Relaxed crystal structures

Sc4PtGe3 (Pmm2), relaxed in r2SCAN:
{"group": "Pmm2", "cell": {"a": 3.901, "b": 3.867, "c": 10.163}, "sites": [["Sc", "1a", 0, 0, 0], ["Sc", "1b", 0, 0.5, 0.2809], ["Sc", "1c", 0.5, 0, 0.5086], ["Sc", "1d", 0.5, 0.5, 0.7811], ["Pt", "1a", 0, 0, 0.7323], ["Ge", "1b", 0, 0.5, 0.5535], ["Ge", "1c", 0.5, 0, 0.233], ["Ge", "1d", 0.5, 0.5, 0.0598]]}

Sc4RhIn (F-43m), relaxed in r2SCAN:
{"group": "F-43m", "cell": {"a": 12.78}, "sites": [["Sc", "16e", 0.1005, 0.1005, 0.1005], ["Sc", "24f", 0.3097, 0, 0], ["Sc", "24g", 0.5589, 0.25, 0.25], ["Rh", "16e", 0.8919, 0.8919, 0.8919], ["In", "16e", 0.3352, 0.3352, 0.3352]]}

Sc4RhIn (F-43m), relaxed in PBEsol:
{"group": "F-43m", "cell": {"a": 12.644}, "sites": [["Sc", "16e", 0.1014, 0.1014, 0.1014], ["Sc", "24f", 0.3101, 0, 0], ["Sc", "24g", 0.5599, 0.25, 0.25], ["Rh", "16e", 0.8928, 0.8928, 0.8928], ["In", "16e", 0.3354, 0.3354, 0.3354]]}

Sc5Ga2Bi (I4/mcm), relaxed in r2SCAN:
{"group": "I4/mcm", "cell": {"a": 7.384, "c": 12.904}, "sites": [["Sc", "4c", 0, 0, 0], ["Sc", "16l", 0.1589, 0.6589, 0.1425], ["Ga", "8h", 0.3662, 0.8662, 0], ["Bi", "4a", 0, 0, 0.25]]}
